Relaxed point defects in CdBeS2 (I-42d)

Each is one defect in a periodic cell, named by the atoms that it adds and removes. Nearby atoms may have rearranged, and its site needn't be the most stable one. Unless it was free, the lattice is the bulk crystal's, which may come from another functional.

One S vacancy (Be16Cd16S31), relaxed in r2SCAN:
63
Lattice="-10.94 0 0 0 -10.94 0 16.4101 16.4101 10.1853" pbc="T T T"
Be -8.256 -2.713 0.008
Be -2.708 -2.695 0.02
Cd -5.451 0.022 0.032
Cd -0.052 -5.476 0.052
Cd 0.348 0.355 0.356
S -7.205 -6.866 1.249
S -1.666 -1.3 1.224
S -1.666 -6.905 1.322
S -3.73 -4.103 1.273
S 1.699 -4.103 1.273
S -7.205 -1.339 1.297
S -3.728 1.368 1.273
Cd 0.348 2.38 2.191
Be -2.708 -5.51 2.527
Be 2.684 -5.492 2.538
Cd -0.052 -2.729 2.495
Cd -5.451 2.713 2.515
Cd -5.443 -2.751 2.559
Be -2.684 -0.012 2.551
Be 2.877 -0.278 2.819
S 1.307 4.344 3.705
S -1.366 -4.465 3.811
S 4.082 -4.473 3.79
S -4.104 -1.002 3.822
S -1.323 1.024 3.807
S 4.073 1.039 3.835
S -4.121 4.442 3.795
S 1.35 -1.083 3.878
Cd -2.691 2.735 5.011
Be -0.007 5.408 5.046
Cd -2.729 -2.738 5.071
Be -0.027 0.016 5.119
Be 5.484 0.022 5.114
Cd 2.677 2.773 5.12
Be 5.453 5.46 5.073
Cd 2.738 8.129 5.157
S 6.477 6.841 6.331
S 1.007 1.364 6.401
S 6.485 1.438 6.358
S 4.433 4.108 6.36
S 9.903 4.097 6.371
S 1.015 6.767 6.374
S 4.443 9.583 6.355
S 9.913 9.562 6.377
Cd 8.147 5.432 7.611
Be 5.443 8.189 7.613
Be 10.954 8.183 7.618
Cd 8.208 11.016 7.575
Be 10.923 2.745 7.659
Be 5.463 2.797 7.685
Cd 2.779 5.47 7.721
Cd 2.741 10.943 7.661
S 12.29 3.763 8.936
S 4.148 7.181 8.924
S 9.543 7.166 8.896
S 12.306 9.207 8.91
S 6.82 9.288 8.854
S 4.104 12.67 8.921
S 9.552 12.678 8.942
S 6.777 3.861 9.027
Be 8.347 8.483 9.913
Be 13.726 8.217 10.18
Cd 10.967 10.956 10.172
